Relaxed structures: LaAuSi

In LaAuSi, a fraction x of the Au atoms was replaced by Ag. Every composition used one cell of 12 atoms with 4 of these sites, and the atoms and the lattice relaxed.

LaAuSi (Cmcm), relaxed in r2SCAN:
{"group": "Cmcm", "cell": {"a": 4.368, "b": 7.552, "c": 8.518}, "sites": [["Au", "4c", 0, 0.3331, 0.25], ["La", "4a", 0, 0, 0], ["Si", "4c", 0, 0.3332, 0.75]]}

LaAuSi (Cmcm), relaxed in PBEsol:
{"group": "Cmcm", "cell": {"a": 4.337, "b": 7.497, "c": 8.349}, "sites": [["Au", "4c", 0, 0.3331, 0.25], ["La", "4a", 0, 0, 0], ["Si", "4c", 0, 0.3333, 0.75]]}

LaAuSi (Cmcm), relaxed in HSE06:
{"group": "Cmcm", "cell": {"a": 4.386, "b": 7.59, "c": 8.381}, "sites": [["Au", "4c", 0, 0.3332, 0.25], ["La", "4a", 0, 0, 0], ["Si", "4c", 0, 0.3333, 0.75]]}

LaAuSi (Cmcm), relaxed in HISS:
{"group": "Cmcm", "cell": {"a": 4.382, "b": 7.581, "c": 8.388}, "sites": [["Au", "4c", 0, 0.3332, 0.25], ["La", "4a", 0, 0, 0], ["Si", "4c", 0, 0.3333, 0.75]]}

La4AgAu3Si4 (Imm2), relaxed in PBEsol:
{"group": "Imm2", "cell": {"a": 4.366, "b": 16.47, "c": 7.55}, "sites": [["Ag", "2b", 0, 0.5, 0.6669], ["Au", "2a", 0, 0, 0.667], ["Au", "4d", 0, 0.2497, 0.3331], ["La", "4d", 0, 0.1251, 0.9985], ["La", "4d", 0, 0.3747, 0.0015], ["Si", "2a", 0, 0, 0.335], ["Si", "2b", 0, 0.5, 0.3314], ["Si", "4d", 0, 0.2539, 0.6667]]}

La2AgAuSi2 (C2/m), relaxed in PBEsol:
{"group": "C2/m", "cell": {"a": 17.973, "b": 4.39, "c": 7.595, "beta": 114.94}, "sites": [["Ag", "4i", 0.1256, 0, 0.7923], ["Au", "4i", 0.1245, 0.5, 0.2915], ["La", "2a", 0, 0, 0], ["La", "2d", 0, 0.5, 0.5], ["La", "4i", 0.25, 0.5, 0.747], ["Si", "4i", 0.1212, 0, 0.4528], ["Si", "4i", 0.1289, 0.5, 0.9639]]}

La2AgAuSi2 (C2/m), relaxed in HSE06:
{"group": "C2/m", "cell": {"a": 18.169, "b": 4.437, "c": 7.685, "beta": 114.94}, "sites": [["Ag", "4i", 0.1254, 0, 0.7918], ["Au", "4i", 0.1246, 0.5, 0.2921], ["La", "2a", 0, 0, 0], ["La", "2d", 0, 0.5, 0.5], ["La", "4i", 0.2498, 0, 0.2519], ["Si", "4i", 0.1213, 0, 0.4519], ["Si", "4i", 0.1288, 0.5, 0.9652]]}

La2AgAuSi2 (C2/m), relaxed in HISS:
{"group": "C2/m", "cell": {"a": 18.187, "b": 4.433, "c": 7.679, "beta": 114.88}, "sites": [["Ag", "4i", 0.1254, 0, 0.7917], ["Au", "4i", 0.1246, 0.5, 0.2923], ["La", "2a", 0, 0, 0], ["La", "2d", 0, 0.5, 0.5], ["La", "4i", 0.2498, 0, 0.2516], ["Si", "4i", 0.1214, 0, 0.4517], ["Si", "4i", 0.1286, 0.5, 0.9655]]}

La4Ag3AuSi4 (Imm2), relaxed in PBEsol:
{"group": "Imm2", "cell": {"a": 4.411, "b": 16.159, "c": 7.635}, "sites": [["Ag", "2a", 0, 0, 0.6667], ["Ag", "4d", 0, 0.2506, 0.3333], ["Au", "2b", 0, 0.5, 0.667], ["La", "4d", 0, 0.1248, 0.0013], ["La", "4d", 0, 0.3752, 0.9985], ["Si", "2a", 0, 0, 0.3317], ["Si", "2b", 0, 0.5, 0.335], ["Si", "4d", 0, 0.2463, 0.6667]]}

LaAgSi (Cmcm), relaxed in r2SCAN:
{"group": "Cmcm", "cell": {"a": 4.471, "b": 7.741, "c": 8.207}, "sites": [["Ag", "4c", 0, 0.3333, 0.25], ["La", "4a", 0, 0, 0], ["Si", "4c", 0, 0.3333, 0.75]]}

LaAgSi (Cmcm), relaxed in PBEsol:
{"group": "Cmcm", "cell": {"a": 4.429, "b": 7.665, "c": 8.036}, "sites": [["Ag", "4c", 0, 0.3333, 0.25], ["La", "4a", 0, 0, 0], ["Si", "4c", 0, 0.3333, 0.75]]}

LaAgSi (Cmcm), relaxed in HSE06:
{"group": "Cmcm", "cell": {"a": 4.485, "b": 7.763, "c": 8.139}, "sites": [["Ag", "4c", 0, 0.3333, 0.25], ["La", "4a", 0, 0, 0], ["Si", "4c", 0, 0.3333, 0.75]]}

LaAgSi (Cmcm), relaxed in HISS:
{"group": "Cmcm", "cell": {"a": 4.484, "b": 7.764, "c": 8.143}, "sites": [["Ag", "4c", 0, 0.3333, 0.25], ["La", "4a", 0, 0, 0], ["Si", "4c", 0, 0.3333, 0.75]]}
